Relaxed crystal structures

Sb2O2(SeO4) (C2/c), relaxed in HSE06:
{"group": "C2/c", "cell": {"a": 13.17, "b": 5.333, "c": 9.536, "beta": 117.63}, "sites": [["Sb", "8f", 0.1893, -0.0624, 0.0538], ["Se", "4e", 0, 0.4273, 0.25], ["O", "8f", 0.0259, 0.2431, 0.4032], ["O", "8f", 0.1123, 0.3996, 0.7905], ["O", "8f", 0.2643, 0.3925, 0.6159]]}

Bi2O2(SeO4) (C2/c), relaxed in HSE06:
{"group": "C2/c", "cell": {"a": 14.204, "b": 4.603, "c": 8.275, "beta": 106.5}, "sites": [["Bi", "8f", 0.1716, -0.0479, 0.0883], ["Se", "4e", 0, 0.4641, 0.25], ["O", "8f", 0.0151, 0.2501, 0.4137], ["O", "8f", 0.099, 0.337, 0.7805], ["O", "8f", 0.2524, 0.4416, 0.6262]]}

Bi2TeO6 (C2/c), relaxed in HSE06:
{"group": "C2/c", "cell": {"a": 14.211, "b": 5.274, "c": 8.051, "beta": 106.02}, "sites": [["Bi", "8f", 0.1708, -0.0752, 0.0964], ["Te", "4e", 0, 0.4884, 0.25], ["O", "8f", 0.0128, 0.2695, 0.4293], ["O", "8f", 0.1094, 0.3157, 0.796], ["O", "8f", 0.2639, 0.3906, 0.644]]}

Sb2O2(SO4) (C2/c), relaxed in HSE06:
{"group": "C2/c", "cell": {"a": 13.174, "b": 4.986, "c": 9.309, "beta": 116.05}, "sites": [["Sb", "8f", 0.1796, -0.0677, 0.05], ["S", "4e", 0, 0.44, 0.25], ["O", "8f", 0.0256, 0.2585, 0.3911], ["O", "8f", 0.0987, 0.3996, 0.7766], ["O", "8f", 0.2581, 0.4153, 0.6096]]}

Sb2TeO6 (C2/c), relaxed in HSE06:
{"group": "C2/c", "cell": {"a": 13.139, "b": 5.62, "c": 9.456, "beta": 117.33}, "sites": [["Sb", "8f", 0.1909, -0.0589, 0.0525], ["Te", "4e", 0, 0.4339, 0.25], ["O", "8f", 0.0271, 0.248, 0.422], ["O", "8f", 0.126, 0.3802, 0.8089], ["O", "8f", 0.2772, 0.3608, 0.6298]]}
